Relaxed structures: Fm-3m CoSi2(111) on I4/mmm Mn2Au(103)

7 cells of CoSi2(111) on 4 of Mn2Au(103), with [1-21] along [010]; the film is strained by +1.7% and −0.8% in the plane and −0.1% along its normal. The learned potential PET-MAD placed the film on the substrate, for up to three pairs of terminations. DFT then relaxed up to 6 Å on each side of the interface, with the rest of the substrate held and the rest of the film rigid, and the same atoms of each slab alone.

The interface (24 Au, 28 Co, 48 Mn and 56 Si atoms), relaxed in r2SCAN+rVV10:
156
Lattice="6.6124 0 0 -3.3062 13.0321 0 0 0 38.4" pbc="T T F"
Mn 0 3.882 7.638
Mn 3.306 3.882 7.638
Mn -1.653 10.398 7.638
Mn 1.653 10.398 7.638
Mn 1.653 1.732 7.664
Mn 4.959 1.732 7.664
Au 1.653 6.065 7.651
Au 4.959 6.065 7.651
Mn 0 8.248 7.664
Mn 3.306 8.248 7.664
Au 0 12.581 7.651
Au 3.306 12.581 7.651
Mn 0 1.366 9.782
Mn 3.306 1.366 9.782
Au 1.653 3.549 9.795
Au 4.959 3.549 9.795
Mn 0 5.732 9.808
Mn 3.306 5.732 9.808
Mn -1.653 7.882 9.782
Mn 1.653 7.882 9.782
Au 0 10.065 9.795
Au 3.306 10.065 9.795
Mn -1.653 12.248 9.808
Mn 1.653 12.248 9.808
Au 1.653 1.033 11.94
Au 4.959 1.033 11.94
Mn 1.653 5.366 11.927
Mn 4.959 5.366 11.927
Au 0 7.549 11.94
Au 3.306 7.549 11.94
Mn 0 11.882 11.927
Mn 3.306 11.882 11.927
Mn 0 3.216 11.953
Mn 3.306 3.216 11.953
Mn -1.653 9.732 11.953
Mn 1.653 9.732 11.953
Mn 0.01 0.695 14.08
Mn 3.302 0.697 14.101
Mn 1.669 2.849 14.065
Mn 4.951 2.839 14.088
Au 0.007 5.03 14.061
Au 3.292 5.025 14.081
Mn -1.675 7.205 14.083
Mn 1.666 7.222 14.072
Mn -0.001 9.358 14.094
Mn 3.299 9.367 14.069
Au -1.65 11.54 14.084
Au 1.655 11.551 14.07
Mn 0.018 6.882 16.093
Mn 1.639 0.308 16.215
Mn 4.992 0.33 16.177
Au 0.041 2.498 16.207
Mn 1.638 4.679 16.249
Mn 4.949 4.655 16.185
Mn 3.249 6.811 16.226
Au -1.708 8.986 16.243
Mn 0.027 11.195 16.213
Mn 3.302 11.18 16.231
Au 3.277 2.502 16.289
Au 1.686 9.025 16.273
Au -1.58 6.507 18.178
Au 3.344 0.034 18.294
Mn 5.062 2.122 18.306
Au 1.454 6.471 18.322
Mn -1.558 10.876 18.274
Au 3.327 12.91 18.339
Mn -0.139 4.251 18.352
Mn -0.096 8.752 18.355
Mn 1.665 2.255 18.487
Mn 3.328 4.414 18.502
Mn 3.307 8.59 18.538
Mn 1.665 10.758 18.466
Si 1.259 4.674 20.315
Si 1.263 8.372 20.314
Si 1.036 0.881 20.42
Si 4.359 2.911 20.436
Si -2.281 10.184 20.441
Si 1.067 12.191 20.406
Si 4.357 6.546 20.462
Co -0.002 2.844 20.826
Co -0.008 10.232 20.753
Co 0.015 6.538 20.867
Co 3.241 0.993 20.951
Co 3.24 12.083 21.011
Co 3.302 4.697 21.133
Co 3.303 8.384 21.143
Si -1.14 12.095 21.741
Si 5.461 0.989 21.755
Si 2.143 2.824 21.799
Si -1.093 4.698 21.762
Si 2.148 6.536 21.831
Si -1.087 8.391 21.753
Si 2.127 10.25 21.796
Si -0.031 2.821 23.238
Si -0.036 10.261 23.222
Si 3.261 0.955 23.271
Si -0.022 6.542 23.253
Si 3.26 12.124 23.295
Si 3.274 4.677 23.379
Si 3.269 8.4 23.384
Co 5.455 0.969 24.021
Co -1.126 4.679 24.033
Co -1.126 8.406 24.027
Co -1.149 12.11 24.012
Co 2.137 2.801 24.055
Co 2.138 6.538 24.081
Co 2.127 10.275 24.054
Si 1.026 0.935 24.797
Si 4.339 2.818 24.805
Si 1.032 4.667 24.815
Si 4.358 6.542 24.808
Si 1.029 8.405 24.816
Si -2.276 10.263 24.805
Si 1.024 12.141 24.799
Si 5.429 0.959 26.341
Si 2.123 2.821 26.341
Si -1.183 4.683 26.341
Si 2.123 6.545 26.341
Si -1.183 8.406 26.341
Si 2.123 10.268 26.341
Si -1.183 12.13 26.341
Co 0.997 0.959 27.101
Co 4.303 2.82 27.101
Co 0.997 4.682 27.101
Co 4.303 6.544 27.101
Co 0.997 8.405 27.101
Co -2.309 10.267 27.101
Co 0.997 12.129 27.101
Si 3.186 0.96 27.868
Si -0.12 2.821 27.868
Si 3.186 4.683 27.868
Si -0.12 6.545 27.868
Si 3.186 8.406 27.868
Si -0.12 10.268 27.868
Si 3.186 12.13 27.868
Si 1.006 0.96 29.399
Si 4.312 2.822 29.399
Si 1.006 4.684 29.399
Si 4.312 6.545 29.399
Si 1.006 8.407 29.399
Si -2.301 10.269 29.399
Si 1.006 12.13 29.399
Co 3.196 0.959 30.165
Co -0.11 2.821 30.165
Co 3.196 4.682 30.165
Co -0.11 6.544 30.165
Co 3.196 8.406 30.165
Co -0.11 10.268 30.165
Co 3.196 12.129 30.165
Si 5.384 0.962 30.78
Si 2.078 2.824 30.78
Si 5.384 4.685 30.78
Si 2.078 6.547 30.78
Si -1.228 8.409 30.78
Si 2.078 10.271 30.78
Si -1.228 12.132 30.78

The strained slab of Fm-3m CoSi2(111) alone (28 Co and 56 Si atoms), relaxed in r2SCAN+rVV10:
84
Lattice="6.6124 0 0 -3.3062 13.0321 0 0 0 24" pbc="T T F"
Si 1.057 0.95 6.796
Si 4.363 2.812 6.796
Si 1.057 4.673 6.796
Si 4.363 6.535 6.796
Si 1.057 8.397 6.796
Si -2.249 10.258 6.796
Si 1.057 12.12 6.796
Co 3.244 0.949 7.439
Co -0.063 2.811 7.439
Co 3.244 4.673 7.439
Co -0.063 6.534 7.439
Co 3.244 8.396 7.439
Co -0.063 10.258 7.439
Co 3.244 12.119 7.439
Si 5.432 0.95 8.179
Si 2.126 2.812 8.179
Si -1.181 4.673 8.179
Si 2.126 6.535 8.179
Si -1.181 8.397 8.179
Si 2.126 10.258 8.179
Si -1.181 12.12 8.179
Si 3.25 0.951 9.713
Si -0.057 2.813 9.713
Si 3.25 4.675 9.713
Si -0.057 6.536 9.713
Si 3.25 8.398 9.713
Si -0.056 10.26 9.713
Si 3.25 12.121 9.713
Co 5.439 0.95 10.48
Co 2.133 2.812 10.48
Co -1.173 4.673 10.48
Co 2.133 6.535 10.48
Co -1.173 8.397 10.48
Co 2.133 10.258 10.48
Co -1.173 12.12 10.48
Si 1.013 0.947 11.217
Si 4.319 2.809 11.217
Si 1.013 4.671 11.217
Si 4.319 6.533 11.217
Si 1.013 8.394 11.217
Si -2.294 10.256 11.217
Si 1.013 12.118 11.217
Si 5.421 0.961 12.765
Si 2.115 2.822 12.765
Si 5.421 4.684 12.765
Si 2.115 6.546 12.765
Si -1.192 8.408 12.765
Si 2.115 10.269 12.765
Si -1.192 12.131 12.765
Co 0.988 0.96 13.524
Co 4.294 2.822 13.524
Co 0.988 4.684 13.524
Co 4.294 6.545 13.524
Co 0.988 8.407 13.524
Co -2.318 10.269 13.524
Co 0.988 12.13 13.524
Si 3.178 0.961 14.292
Si -0.128 2.823 14.292
Si 3.178 4.684 14.292
Si -0.128 6.546 14.292
Si 3.178 8.408 14.292
Si -0.128 10.27 14.292
Si 3.178 12.131 14.292
Si 0.997 0.962 15.823
Si 4.303 2.823 15.823
Si 0.997 4.685 15.823
Si 4.303 6.547 15.823
Si 0.997 8.409 15.823
Si -2.309 10.27 15.823
Si 0.997 12.132 15.823
Co 3.187 0.961 16.588
Co -0.119 2.822 16.588
Co 3.187 4.684 16.588
Co -0.119 6.546 16.588
Co 3.187 8.407 16.588
Co -0.119 10.269 16.588
Co 3.187 12.131 16.588
Si 5.375 0.963 17.203
Si 2.069 2.825 17.203
Si 5.375 4.687 17.203
Si 2.069 6.548 17.203
Si -1.237 8.41 17.203
Si 2.069 10.272 17.203
Si -1.237 12.134 17.203
